Relaxed structures: Pm-3m LaSn3(110) on Fm-3m LiF(100)

3 cells of LaSn3(110) on 12 of LiF(100), with [1-11] along [011]; the film is strained by +1.6% and −4.2% in the plane and +1.9% along its normal. The learned potential PET-MAD placed the film on the substrate, for up to three pairs of terminations. DFT then relaxed up to 6 Å on each side of the interface, with the rest of the substrate held and the rest of the film rigid, and the same atoms of each slab alone.

The interface (108 F, 12 La, 108 Li and 36 Sn atoms), relaxed in r2SCAN+rVV10:
264
Lattice="8.4139 0 0 0 11.2186 0 0 0 44.8" pbc="T T F"
F 1.407 1.402 7.106
F 4.212 1.402 7.106
F 7.016 1.402 7.106
F 1.407 4.207 7.106
F 4.212 4.207 7.106
F 7.016 4.207 7.106
F 1.407 7.011 7.106
F 4.212 7.011 7.106
F 7.016 7.011 7.106
F 1.407 9.816 7.106
F 4.212 9.816 7.106
F 7.016 9.816 7.106
Li 0.002 2.803 7.188
Li 2.806 2.803 7.188
Li 5.611 2.803 7.188
Li 0.002 5.607 7.188
Li 2.806 5.607 7.188
Li 5.611 5.607 7.188
Li 0.002 8.412 7.188
Li 2.806 8.412 7.188
Li 5.611 8.412 7.188
Li 0.002 11.217 7.188
Li 2.806 11.217 7.188
Li 5.611 11.217 7.188
F 0.003 0 9.132
F 2.807 0 9.132
F 5.612 0 9.132
Li 1.407 1.404 9.121
Li 4.211 1.404 9.121
Li 7.016 1.404 9.121
F 0.003 2.804 9.132
F 2.807 2.804 9.132
F 5.612 2.804 9.132
Li 1.407 4.209 9.121
Li 4.211 4.209 9.121
Li 7.016 4.209 9.121
F 0.003 5.609 9.132
F 2.807 5.609 9.132
F 5.612 5.609 9.132
Li 1.407 7.013 9.121
Li 4.211 7.013 9.121
Li 7.016 7.013 9.121
F 0.003 8.413 9.132
F 2.807 8.413 9.132
F 5.612 8.413 9.132
Li 1.407 9.818 9.121
Li 4.211 9.818 9.121
Li 7.016 9.818 9.121
Li 0 0 11.121
Li 2.805 0 11.121
Li 5.609 0 11.121
F 1.402 1.402 11.121
F 4.207 1.402 11.121
F 7.012 1.402 11.121
Li 0 2.805 11.121
Li 2.805 2.805 11.121
Li 5.609 2.805 11.121
F 1.402 4.207 11.121
F 4.207 4.207 11.121
F 7.012 4.207 11.121
Li 0 5.609 11.121
Li 2.805 5.609 11.121
Li 5.609 5.609 11.121
F 1.402 7.012 11.121
F 4.207 7.012 11.121
F 7.012 7.012 11.121
Li 0 8.414 11.121
Li 2.805 8.414 11.121
Li 5.609 8.414 11.121
F 1.402 9.816 11.121
F 4.207 9.816 11.121
F 7.012 9.816 11.121
F 0 0 13.104
F 2.805 0 13.104
F 5.609 0 13.104
Li 1.402 1.402 13.104
Li 4.207 1.402 13.104
Li 7.012 1.402 13.104
F 0 2.805 13.104
F 2.805 2.805 13.104
F 5.609 2.805 13.104
Li 1.402 4.207 13.104
Li 4.207 4.207 13.104
Li 7.012 4.207 13.104
F 0 5.609 13.104
F 2.805 5.609 13.104
F 5.609 5.609 13.104
Li 1.402 7.012 13.104
Li 4.207 7.012 13.104
Li 7.012 7.012 13.104
F 0 8.414 13.104
F 2.805 8.414 13.104
F 5.609 8.414 13.104
Li 1.402 9.816 13.104
Li 4.207 9.816 13.104
Li 7.012 9.816 13.104
Li 0 0 15.088
Li 2.805 0 15.088
Li 5.609 0 15.088
F 1.402 1.402 15.088
F 4.207 1.402 15.088
F 7.012 1.402 15.088
Li 0 2.805 15.088
Li 2.805 2.805 15.088
Li 5.609 2.805 15.088
F 1.402 4.207 15.088
F 4.207 4.207 15.088
F 7.012 4.207 15.088
Li 0 5.609 15.088
Li 2.805 5.609 15.088
Li 5.609 5.609 15.088
F 1.402 7.012 15.088
F 4.207 7.012 15.088
F 7.012 7.012 15.088
Li 0 8.414 15.088
Li 2.805 8.414 15.088
Li 5.609 8.414 15.088
F 1.402 9.816 15.088
F 4.207 9.816 15.088
F 7.012 9.816 15.088
F 0 0 17.071
F 2.805 0 17.071
F 5.609 0 17.071
Li 1.402 1.402 17.071
Li 4.207 1.402 17.071
Li 7.012 1.402 17.071
F 0 2.805 17.071
F 2.805 2.805 17.071
F 5.609 2.805 17.071
Li 1.402 4.207 17.071
Li 4.207 4.207 17.071
Li 7.012 4.207 17.071
F 0 5.609 17.071
F 2.805 5.609 17.071
F 5.609 5.609 17.071
Li 1.402 7.012 17.071
Li 4.207 7.012 17.071
Li 7.012 7.012 17.071
F 0 8.414 17.071
F 2.805 8.414 17.071
F 5.609 8.414 17.071
Li 1.402 9.816 17.071
Li 4.207 9.816 17.071
Li 7.012 9.816 17.071
Li 2.798 0.008 19.075
Li 5.609 0.001 19.063
F 1.398 1.399 19.074
F 4.209 1.396 19.075
F 7.009 1.398 19.059
Li 0.002 2.808 19.063
Li 2.803 2.796 19.071
Li 5.602 2.804 19.066
F 1.4 4.204 19.058
F 4.204 4.202 19.059
F 7.012 4.2 19.062
Li 2.806 5.615 19.06
Li 5.608 5.61 19.064
Li 8.41 5.606 19.06
F 1.403 7.017 19.058
F 4.205 7.021 19.062
F 7.013 7.019 19.06
Li 0 8.424 19.072
Li 2.801 8.413 19.062
Li 5.615 8.417 19.066
F 1.405 9.822 19.074
F 4.208 9.822 19.059
F 7.009 9.824 19.075
Li 0.005 11.213 19.075
Li 7.012 1.399 20.983
F 2.784 2.817 21.049
Li 1.413 4.201 21.033
Li 4.206 4.202 21.033
F 0.03 5.593 21.046
F 2.772 5.629 21.046
F 5.608 5.611 21.009
Li 1.389 7.021 21.035
Li 7.009 7.021 21.033
F 0.018 8.406 21.049
Li 4.204 9.823 20.983
F 5.608 0.002 21.123
F 8.387 0.032 21.087
Li 1.412 1.399 21.096
Li 4.183 1.407 21.119
F 5.634 2.766 21.072
F 8.395 2.808 21.079
Li 6.986 4.212 21.076
Li 4.229 7.011 21.076
F 2.821 8.415 21.08
F 5.582 8.456 21.072
Li 1.391 9.823 21.096
Li 7.033 9.816 21.119
F 2.83 11.191 21.088
F 4.194 4.234 22.898
F 7.021 6.989 22.898
F 1.379 1.457 22.998
Li 0.037 2.854 23.018
F 7.013 4.195 23.046
Li 2.866 5.6 22.973
Li 8.35 5.623 22.974
F 4.203 7.029 23.048
Li 2.764 8.37 23.023
F 1.422 9.768 22.998
Li 5.609 0.003 23.102
F 4.21 1.373 23.06
Li 5.529 2.871 23.083
Li 5.608 5.612 23.1
Li 5.686 8.353 23.083
F 7.007 9.852 23.06
Li 2.743 0.046 23.189
Li 2.814 2.813 23.189
Li 8.402 8.41 23.188
Li 0.06 11.177 23.191
F 1.373 4.273 23.27
F 1.429 6.949 23.265
F 6.986 1.466 23.563
F 4.232 9.759 23.563
Sn 1.405 0.003 26.093
La 7.008 1.845 26.144
Sn 4.223 3.743 26.069
La 1.404 5.614 26.128
Sn 7.006 7.486 26.069
La 4.215 9.382 26.144
Sn 4.123 1.014 27.625
Sn 1.492 2.748 27.617
Sn 6.931 4.742 27.588
Sn 4.289 6.49 27.597
Sn 1.314 8.483 27.601
Sn 7.098 10.218 27.634
Sn 7.018 1.876 29.446
Sn 1.408 5.614 29.422
Sn 4.21 9.352 29.446
La 1.407 0.003 29.503
La 4.215 3.751 29.5
La 7.014 7.476 29.499
Sn 4.213 0.939 31.08
Sn 1.409 2.808 31.08
Sn 7.018 4.678 31.08
Sn 4.213 6.548 31.08
Sn 1.409 8.418 31.08
Sn 7.018 10.287 31.08
Sn 1.409 0.004 32.802
La 7.018 1.873 32.802
Sn 4.213 3.743 32.802
La 1.409 5.613 32.802
Sn 7.018 7.483 32.802
La 4.213 9.352 32.802
Sn 4.191 0.957 34.447
Sn 1.437 2.791 34.446
Sn 6.996 4.697 34.447
Sn 4.242 6.53 34.446
Sn 1.387 8.436 34.447
Sn 7.047 10.27 34.446
La 1.413 0.004 36.138
La 4.217 3.743 36.138
La 7.022 7.483 36.138
Sn 7.017 1.87 36.264
Sn 1.408 5.61 36.264
Sn 4.212 9.349 36.264
Sn 4.437 0.812 37.743
Sn 1.198 2.934 37.724
Sn 7.242 4.552 37.743
Sn 4.003 6.674 37.724
Sn 1.632 8.291 37.743
Sn 6.807 10.413 37.724

The strained slab of Pm-3m LaSn3(110) alone (12 La and 36 Sn atoms), relaxed in r2SCAN+rVV10:
48
Lattice="8.4139 0 0 0 11.2186 0 0 0 25.6" pbc="T T F"
Sn 1.415 0.012 6.905
Sn 4.22 3.751 6.905
Sn 7.025 7.491 6.905
La 7.018 1.867 7.233
La 1.408 5.606 7.233
La 4.213 9.346 7.232
Sn 4.085 1.042 8.529
Sn 6.888 4.783 8.529
Sn 1.279 8.522 8.528
Sn 1.511 2.71 8.581
Sn 4.315 6.45 8.582
Sn 7.119 10.19 8.582
Sn 7.04 1.858 10.442
Sn 1.431 5.597 10.442
Sn 4.235 9.336 10.441
La 4.239 3.726 10.465
La 7.044 7.466 10.465
La 1.434 11.205 10.465
Sn 4.242 0.919 12.057
Sn 1.437 2.789 12.057
Sn 7.046 4.659 12.057
Sn 4.242 6.529 12.057
Sn 1.437 8.398 12.057
Sn 7.046 10.268 12.057
La 7.046 1.854 13.779
Sn 4.242 3.724 13.779
La 1.437 5.594 13.779
Sn 7.046 7.463 13.779
La 4.242 9.333 13.779
Sn 1.437 11.203 13.779
Sn 4.22 0.938 15.423
Sn 1.466 2.772 15.422
Sn 7.025 4.677 15.423
Sn 4.27 6.511 15.422
Sn 1.415 8.417 15.423
Sn 7.075 10.251 15.422
La 4.246 3.724 17.115
La 7.05 7.463 17.115
La 1.441 11.203 17.115
Sn 7.045 1.851 17.24
Sn 1.436 5.59 17.24
Sn 4.241 9.33 17.24
Sn 4.465 0.793 18.719
Sn 1.226 2.915 18.701
Sn 7.27 4.532 18.719
Sn 4.031 6.654 18.701
Sn 1.661 8.272 18.719
Sn 6.836 10.394 18.701

The interface (108 F, 12 La, 108 Li and 36 Sn atoms), relaxed in r2SCAN+rVV10:
264
Lattice="8.4139 0 0 0 11.2186 0 0 0 44.8" pbc="T T F"
F 1.407 1.402 7.135
F 4.212 1.402 7.135
F 7.016 1.402 7.135
F 1.407 4.207 7.135
F 4.212 4.207 7.135
F 7.016 4.207 7.135
F 1.407 7.011 7.135
F 4.212 7.011 7.135
F 7.016 7.011 7.135
F 1.407 9.816 7.135
F 4.212 9.816 7.135
F 7.016 9.816 7.135
Li 0.002 2.803 7.217
Li 2.806 2.803 7.217
Li 5.611 2.803 7.217
Li 0.002 5.607 7.217
Li 2.806 5.607 7.217
Li 5.611 5.607 7.217
Li 0.002 8.412 7.217
Li 2.806 8.412 7.217
Li 5.611 8.412 7.217
Li 0.002 11.217 7.217
Li 2.806 11.217 7.217
Li 5.611 11.217 7.217
F 0.003 0 9.161
F 2.807 0 9.161
F 5.612 0 9.161
Li 1.407 1.404 9.15
Li 4.211 1.404 9.15
Li 7.016 1.404 9.15
F 0.003 2.804 9.161
F 2.807 2.804 9.161
F 5.612 2.804 9.161
Li 1.407 4.209 9.15
Li 4.211 4.209 9.15
Li 7.016 4.209 9.15
F 0.003 5.609 9.161
F 2.807 5.609 9.161
F 5.612 5.609 9.161
Li 1.407 7.013 9.15
Li 4.211 7.013 9.15
Li 7.016 7.013 9.15
F 0.003 8.413 9.161
F 2.807 8.413 9.161
F 5.612 8.413 9.161
Li 1.407 9.818 9.15
Li 4.211 9.818 9.15
Li 7.016 9.818 9.15
Li 0 0 11.15
Li 2.805 0 11.15
Li 5.609 0 11.15
F 1.402 1.402 11.15
F 4.207 1.402 11.15
F 7.012 1.402 11.15
Li 0 2.805 11.15
Li 2.805 2.805 11.15
Li 5.609 2.805 11.15
F 1.402 4.207 11.15
F 4.207 4.207 11.15
F 7.012 4.207 11.15
Li 0 5.609 11.15
Li 2.805 5.609 11.15
Li 5.609 5.609 11.15
F 1.402 7.012 11.15
F 4.207 7.012 11.15
F 7.012 7.012 11.15
Li 0 8.414 11.15
Li 2.805 8.414 11.15
Li 5.609 8.414 11.15
F 1.402 9.816 11.15
F 4.207 9.816 11.15
F 7.012 9.816 11.15
F 0 0 13.133
F 2.805 0 13.133
F 5.609 0 13.133
Li 1.402 1.402 13.133
Li 4.207 1.402 13.133
Li 7.012 1.402 13.133
F 0 2.805 13.133
F 2.805 2.805 13.133
F 5.609 2.805 13.133
Li 1.402 4.207 13.133
Li 4.207 4.207 13.133
Li 7.012 4.207 13.133
F 0 5.609 13.133
F 2.805 5.609 13.133
F 5.609 5.609 13.133
Li 1.402 7.012 13.133
Li 4.207 7.012 13.133
Li 7.012 7.012 13.133
F 0 8.414 13.133
F 2.805 8.414 13.133
F 5.609 8.414 13.133
Li 1.402 9.816 13.133
Li 4.207 9.816 13.133
Li 7.012 9.816 13.133
Li 0 0 15.117
Li 2.805 0 15.117
Li 5.609 0 15.117
F 1.402 1.402 15.117
F 4.207 1.402 15.117
F 7.012 1.402 15.117
Li 0 2.805 15.117
Li 2.805 2.805 15.117
Li 5.609 2.805 15.117
F 1.402 4.207 15.117
F 4.207 4.207 15.117
F 7.012 4.207 15.117
Li 0 5.609 15.117
Li 2.805 5.609 15.117
Li 5.609 5.609 15.117
F 1.402 7.012 15.117
F 4.207 7.012 15.117
F 7.012 7.012 15.117
Li 0 8.414 15.117
Li 2.805 8.414 15.117
Li 5.609 8.414 15.117
F 1.402 9.816 15.117
F 4.207 9.816 15.117
F 7.012 9.816 15.117
F 0 0 17.1
F 2.805 0 17.1
F 5.609 0 17.1
Li 1.402 1.402 17.1
Li 4.207 1.402 17.1
Li 7.012 1.402 17.1
F 0 2.805 17.1
F 2.805 2.805 17.1
F 5.609 2.805 17.1
Li 1.402 4.207 17.1
Li 4.207 4.207 17.1
Li 7.012 4.207 17.1
F 0 5.609 17.1
F 2.805 5.609 17.1
F 5.609 5.609 17.1
Li 1.402 7.012 17.1
Li 4.207 7.012 17.1
Li 7.012 7.012 17.1
F 0 8.414 17.1
F 2.805 8.414 17.1
F 5.609 8.414 17.1
Li 1.402 9.816 17.1
Li 4.207 9.816 17.1
Li 7.012 9.816 17.1
Li 0 -0.001 19.084
Li 5.608 0.002 19.083
F 1.402 1.403 19.085
F 4.206 1.402 19.084
F 7.012 1.402 19.084
Li 0 2.804 19.083
Li 2.805 2.807 19.084
Li 5.608 2.804 19.084
F 1.402 4.208 19.084
F 4.207 4.208 19.084
F 7.011 4.208 19.085
Li 2.804 5.608 19.084
Li 5.608 5.611 19.084
Li 8.413 5.61 19.083
F 1.402 7.012 19.085
F 4.206 7.012 19.085
F 7.012 7.012 19.085
Li 0 8.414 19.084
Li 2.804 8.415 19.084
Li 5.609 8.413 19.084
F 1.401 9.816 19.085
F 4.207 9.816 19.085
F 7.011 9.816 19.085
Li 2.804 11.217 19.084
F 0 -0.001 21.067
F 2.803 -0.001 21.068
F 5.609 0.001 21.066
Li 1.402 1.403 21.067
Li 4.203 1.403 21.077
Li 7.011 1.402 21.079
F -0.001 2.805 21.066
F 2.804 2.807 21.065
F 5.609 2.804 21.065
Li 1.4 4.208 21.079
Li 4.208 4.208 21.078
Li 7.01 4.208 21.067
F 2.804 5.609 21.067
F 5.61 5.611 21.068
F 8.412 5.612 21.068
Li 1.401 7.014 21.068
Li 4.205 7.013 21.075
Li 7.012 7.012 21.084
F -0.001 8.415 21.071
F 2.802 8.416 21.067
F 5.611 8.413 21.067
Li 1.4 9.817 21.084
Li 4.207 9.816 21.076
Li 7.01 9.815 21.067
Li 2.8 0.001 23.028
Li 5.614 0.005 23.022
Li 8.413 0.004 23.03
Li -0.001 2.805 23.02
Li 2.81 2.813 23.028
Li 5.604 2.796 23.025
Li 0.001 5.609 23.031
Li 2.798 5.604 23.022
Li 5.611 5.609 23.029
Li -0.001 8.415 23.034
Li 2.812 8.425 23.03
Li 5.601 8.405 23.03
F 1.403 1.401 23.061
F 4.205 1.408 23.07
F 7.01 1.402 23.075
F 1.402 4.21 23.075
F 4.208 4.203 23.073
F 7.01 4.21 23.062
F 1.398 7.012 23.065
F 4.208 7.015 23.064
F 7.011 7.011 23.097
F 1.401 9.82 23.095
F 4.204 9.814 23.064
F 7.014 9.817 23.065
Sn 1.181 2.048 26.196
Sn 7.216 3.66 26.195
Sn 3.986 5.792 26.21
Sn 1.602 7.395 26.205
Sn 6.795 9.53 26.203
Sn 4.411 11.134 26.208
Sn 7.005 0.986 27.637
Sn 1.389 4.721 27.638
Sn 4.198 8.463 27.642
La 4.197 2.853 27.783
La 7 6.591 27.78
La 1.395 10.335 27.78
Sn 4.156 0.067 29.449
Sn 1.438 1.897 29.459
Sn 6.955 3.81 29.458
Sn 4.237 5.641 29.45
Sn 1.349 7.545 29.452
Sn 7.045 9.381 29.454
La 7 0.984 31.103
Sn 4.196 2.854 31.103
La 1.391 4.723 31.103
Sn 7 6.593 31.103
La 4.196 8.463 31.103
Sn 1.391 10.333 31.103
Sn 4.196 0.049 32.825
Sn 1.391 1.919 32.825
Sn 7 3.789 32.825
Sn 4.196 5.658 32.825
Sn 1.391 7.528 32.825
Sn 7 9.398 32.825
Sn 7.001 0.981 34.424
La 4.193 2.852 34.422
Sn 1.392 4.72 34.424
La 6.998 6.591 34.422
Sn 4.196 8.46 34.424
La 1.388 10.331 34.422
Sn 4.061 0.174 36.379
Sn 1.538 1.783 36.392
Sn 6.865 3.913 36.379
Sn 4.343 5.523 36.392
Sn 1.256 7.653 36.379
Sn 7.147 9.263 36.392
La 7 0.98 37.619
La 1.391 4.72 37.619
La 4.196 8.459 37.619
Sn 4.184 2.841 38.001
Sn 6.988 6.58 38.001
Sn 1.379 10.32 38.001

The strained slab of Pm-3m LaSn3(110) alone (12 La and 36 Sn atoms), relaxed in r2SCAN+rVV10:
48
Lattice="8.4139 0 0 0 11.2186 0 0 0 25.6" pbc="T T F"
Sn 1.172 2.043 6.905
Sn 7.228 3.667 6.906
Sn 3.974 5.782 6.904
Sn 1.617 7.407 6.906
Sn 6.781 9.521 6.906
Sn 4.423 11.146 6.907
Sn 7.004 0.985 8.346
Sn 1.394 4.725 8.347
Sn 4.198 8.463 8.346
La 4.199 2.854 8.514
La 7.002 6.593 8.515
La 1.394 10.334 8.514
Sn 4.148 0.067 10.173
Sn 1.442 1.902 10.177
Sn 6.952 3.806 10.174
Sn 4.247 5.642 10.177
Sn 1.343 7.546 10.173
Sn 7.051 9.382 10.176
La 6.999 0.985 11.822
Sn 4.194 2.855 11.822
La 1.389 4.725 11.822
Sn 6.999 6.595 11.822
La 4.194 8.464 11.822
Sn 1.389 10.334 11.822
Sn 4.194 0.05 13.544
Sn 1.389 1.92 13.544
Sn 6.999 3.79 13.544
Sn 4.194 5.66 13.544
Sn 1.389 7.529 13.544
Sn 6.999 9.399 13.544
Sn 7 0.982 15.143
La 4.192 2.853 15.141
Sn 1.39 4.722 15.143
La 6.996 6.593 15.141
Sn 4.195 8.461 15.143
La 1.387 10.332 15.141
Sn 4.059 0.175 17.098
Sn 1.537 1.785 17.111
Sn 6.864 3.914 17.098
Sn 4.341 5.524 17.111
Sn 1.254 7.654 17.098
Sn 7.146 9.264 17.111
La 6.999 0.982 18.338
La 1.39 4.721 18.338
La 4.194 8.461 18.338
Sn 4.182 2.842 18.72
Sn 6.987 6.581 18.72
Sn 1.378 10.321 18.72

The interface (108 F, 12 La, 108 Li and 36 Sn atoms), relaxed in r2SCAN+rVV10:
264
Lattice="8.4139 0 0 0 11.2186 0 0 0 44.8" pbc="T T F"
F 1.407 1.402 6.69
F 4.212 1.402 6.69
F 7.016 1.402 6.69
F 1.407 4.207 6.69
F 4.212 4.207 6.69
F 7.016 4.207 6.69
F 1.407 7.011 6.69
F 4.212 7.011 6.69
F 7.016 7.011 6.69
F 1.407 9.816 6.69
F 4.212 9.816 6.69
F 7.016 9.816 6.69
Li 0.002 2.803 6.772
Li 2.806 2.803 6.772
Li 5.611 2.803 6.772
Li 0.002 5.607 6.772
Li 2.806 5.607 6.772
Li 5.611 5.607 6.772
Li 0.002 8.412 6.772
Li 2.806 8.412 6.772
Li 5.611 8.412 6.772
Li 0.002 11.217 6.772
Li 2.806 11.217 6.772
Li 5.611 11.217 6.772
F 0.003 0 8.716
F 2.807 0 8.716
F 5.612 0 8.716
Li 1.407 1.404 8.705
Li 4.211 1.404 8.705
Li 7.016 1.404 8.705
F 0.003 2.804 8.716
F 2.807 2.804 8.716
F 5.612 2.804 8.716
Li 1.407 4.209 8.705
Li 4.211 4.209 8.705
Li 7.016 4.209 8.705
F 0.003 5.609 8.716
F 2.807 5.609 8.716
F 5.612 5.609 8.716
Li 1.407 7.013 8.705
Li 4.211 7.013 8.705
Li 7.016 7.013 8.705
F 0.003 8.413 8.716
F 2.807 8.413 8.716
F 5.612 8.413 8.716
Li 1.407 9.818 8.705
Li 4.211 9.818 8.705
Li 7.016 9.818 8.705
Li 0 0 10.705
Li 2.805 0 10.705
Li 5.609 0 10.705
F 1.402 1.402 10.705
F 4.207 1.402 10.705
F 7.012 1.402 10.705
Li 0 2.805 10.705
Li 2.805 2.805 10.705
Li 5.609 2.805 10.705
F 1.402 4.207 10.705
F 4.207 4.207 10.705
F 7.012 4.207 10.705
Li 0 5.609 10.705
Li 2.805 5.609 10.705
Li 5.609 5.609 10.705
F 1.402 7.012 10.705
F 4.207 7.012 10.705
F 7.012 7.012 10.705
Li 0 8.414 10.705
Li 2.805 8.414 10.705
Li 5.609 8.414 10.705
F 1.402 9.816 10.705
F 4.207 9.816 10.705
F 7.012 9.816 10.705
F 0 0 12.688
F 2.805 0 12.688
F 5.609 0 12.688
Li 1.402 1.402 12.688
Li 4.207 1.402 12.688
Li 7.012 1.402 12.688
F 0 2.805 12.688
F 2.805 2.805 12.688
F 5.609 2.805 12.688
Li 1.402 4.207 12.688
Li 4.207 4.207 12.688
Li 7.012 4.207 12.688
F 0 5.609 12.688
F 2.805 5.609 12.688
F 5.609 5.609 12.688
Li 1.402 7.012 12.688
Li 4.207 7.012 12.688
Li 7.012 7.012 12.688
F 0 8.414 12.688
F 2.805 8.414 12.688
F 5.609 8.414 12.688
Li 1.402 9.816 12.688
Li 4.207 9.816 12.688
Li 7.012 9.816 12.688
Li 0 0 14.672
Li 2.805 0 14.672
Li 5.609 0 14.672
F 1.402 1.402 14.672
F 4.207 1.402 14.672
F 7.012 1.402 14.672
Li 0 2.805 14.672
Li 2.805 2.805 14.672
Li 5.609 2.805 14.672
F 1.402 4.207 14.672
F 4.207 4.207 14.672
F 7.012 4.207 14.672
Li 0 5.609 14.672
Li 2.805 5.609 14.672
Li 5.609 5.609 14.672
F 1.402 7.012 14.672
F 4.207 7.012 14.672
F 7.012 7.012 14.672
Li 0 8.414 14.672
Li 2.805 8.414 14.672
Li 5.609 8.414 14.672
F 1.402 9.816 14.672
F 4.207 9.816 14.672
F 7.012 9.816 14.672
F 0 0 16.655
F 2.805 0 16.655
F 5.609 0 16.655
Li 1.402 1.402 16.655
Li 4.207 1.402 16.655
Li 7.012 1.402 16.655
F 0 2.805 16.655
F 2.805 2.805 16.655
F 5.609 2.805 16.655
Li 1.402 4.207 16.655
Li 4.207 4.207 16.655
Li 7.012 4.207 16.655
F 0 5.609 16.655
F 2.805 5.609 16.655
F 5.609 5.609 16.655
Li 1.402 7.012 16.655
Li 4.207 7.012 16.655
Li 7.012 7.012 16.655
F 0 8.414 16.655
F 2.805 8.414 16.655
F 5.609 8.414 16.655
Li 1.402 9.816 16.655
Li 4.207 9.816 16.655
Li 7.012 9.816 16.655
Li 5.606 0.001 18.645
F 1.402 1.4 18.649
F 4.206 1.401 18.645
F 7.011 1.4 18.646
Li 2.805 2.801 18.64
Li 5.61 2.801 18.643
Li 8.41 2.804 18.642
F 1.401 4.205 18.642
F 4.207 4.205 18.643
F 7.011 4.205 18.641
Li 2.801 5.611 18.639
Li 5.61 5.609 18.638
Li 8.413 5.609 18.64
F 1.401 7.014 18.642
F 4.205 7.013 18.642
F 7.012 7.014 18.642
Li 0.001 8.415 18.642
Li 2.804 8.417 18.642
Li 5.607 8.415 18.641
F 1.403 9.818 18.647
F 4.205 9.819 18.646
F 7.011 9.817 18.648
Li 2.806 11.217 18.645
Li 8.412 11.216 18.643
F 2.805 0 20.645
F 5.603 0.004 20.639
Li 1.399 1.4 20.632
Li 4.207 1.402 20.646
Li 7.009 1.401 20.645
F 2.807 2.798 20.626
F 5.608 2.803 20.633
F 8.41 2.804 20.628
Li 1.4 4.203 20.631
Li 4.205 4.208 20.622
Li 7.012 4.206 20.635
F 2.8 5.612 20.616
F 5.612 5.607 20.616
F 8.413 5.609 20.623
Li 1.402 7.014 20.632
Li 4.203 7.011 20.627
Li 7.013 7.012 20.631
F 0.004 8.414 20.631
F 2.8 8.419 20.632
F 5.606 8.415 20.623
Li 1.404 9.816 20.645
Li 4.206 9.82 20.646
Li 7.008 9.815 20.637
F 0.002 11.213 20.635
Li 5.609 0.001 22.619
F 1.396 1.405 22.631
F 7.01 1.403 22.635
Li 2.804 2.82 22.579
Li 5.622 2.806 22.599
Li 8.399 2.817 22.599
F 1.402 4.206 22.616
F 4.202 4.214 22.605
F 7.013 4.213 22.648
Li 0.011 5.605 22.582
Li 2.782 5.624 22.572
Li 5.62 5.621 22.56
F 1.402 7.008 22.637
F 4.206 7.009 22.61
F 7.009 7.001 22.623
Li 0.012 8.394 22.591
Li 2.812 8.405 22.603
Li 5.584 8.408 22.575
F 4.206 9.815 22.643
F 7.008 9.809 22.627
Li 2.821 11.202 22.616
Li 8.394 11.207 22.593
F 4.208 1.414 22.686
F 1.403 9.808 22.679
Sn 1.429 1.196 25.526
Sn 4.247 4.903 25.54
Sn 7.016 8.696 25.58
Sn 1.553 4.042 26.264
Sn 4.349 7.743 26.348
Sn 7.179 0.314 26.385
La 1.546 9.38 26.943
La 4.344 1.897 26.966
La 7.162 5.636 26.96
Sn 1.473 1.022 28.556
Sn 4.295 4.772 28.563
Sn 7.11 8.502 28.585
Sn 7.118 2.859 28.679
Sn 1.53 6.592 28.664
Sn 4.327 10.328 28.673
Sn 4.348 1.92 30.229
Sn 7.164 5.676 30.227
Sn 1.553 9.411 30.218
La 7.179 0.037 30.304
La 1.572 3.773 30.291
La 4.371 7.515 30.305
Sn 1.528 1.004 31.957
Sn 7.138 2.874 31.957
Sn 4.333 4.744 31.957
Sn 1.528 6.614 31.957
Sn 7.138 8.483 31.957
Sn 4.333 10.353 31.957
Sn 7.137 0.072 33.637
La 4.354 1.916 33.585
Sn 1.528 3.812 33.637
La 7.158 5.656 33.585
Sn 4.332 7.551 33.637
La 1.549 9.396 33.585
Sn 1.428 1.02 35.207
Sn 4.233 4.76 35.207
Sn 7.037 8.499 35.207
Sn 6.918 3.015 35.48
Sn 1.308 6.755 35.48
Sn 4.113 10.494 35.48
La 7.093 0.05 36.924
La 1.484 3.79 36.924
La 4.289 7.529 36.924
Sn 4.302 2.07 37.369
Sn 7.107 5.81 37.369
Sn 1.497 9.549 37.369
Sn 6.96 3.012 38.468
Sn 1.351 6.752 38.468
Sn 4.155 10.491 38.468

The strained slab of Pm-3m LaSn3(110) alone (12 La and 36 Sn atoms), relaxed in r2SCAN+rVV10:
48
Lattice="8.4139 0 0 0 11.2186 0 0 0 26.88" pbc="T T F"
Sn 1.301 1.181 6.946
Sn 4.106 4.92 6.944
Sn 6.91 8.659 6.946
Sn 7.075 0.245 7.904
Sn 1.467 3.986 7.902
Sn 4.27 7.724 7.902
La 4.256 1.915 8.462
La 7.061 5.654 8.462
La 1.452 9.393 8.462
Sn 1.341 1.105 9.965
Sn 4.145 4.846 9.964
Sn 6.951 8.585 9.965
Sn 7.009 2.895 10.211
Sn 1.399 6.634 10.211
Sn 4.204 10.374 10.211
Sn 4.305 1.938 11.723
Sn 7.109 5.678 11.723
Sn 1.5 9.417 11.723
La 7.141 0.042 11.802
La 1.532 3.782 11.801
La 4.336 7.521 11.801
Sn 1.501 1.006 13.449
Sn 7.11 2.876 13.449
Sn 4.305 4.746 13.449
Sn 1.501 6.616 13.449
Sn 7.11 8.485 13.449
Sn 4.305 10.355 13.449
Sn 7.109 0.074 15.129
La 4.326 1.918 15.076
Sn 1.5 3.814 15.129
La 7.131 5.658 15.076
Sn 4.305 7.553 15.129
La 1.521 9.398 15.076
Sn 1.4 1.022 16.699
Sn 4.205 4.762 16.699
Sn 7.01 8.501 16.699
Sn 6.89 3.017 16.971
Sn 1.281 6.756 16.971
Sn 4.085 10.496 16.971
La 7.066 0.052 18.415
La 1.456 3.792 18.415
La 4.261 7.531 18.415
Sn 4.274 2.072 18.86
Sn 7.079 5.812 18.86
Sn 1.47 9.551 18.86
Sn 6.932 3.014 19.959
Sn 1.323 6.754 19.959
Sn 4.128 10.493 19.959
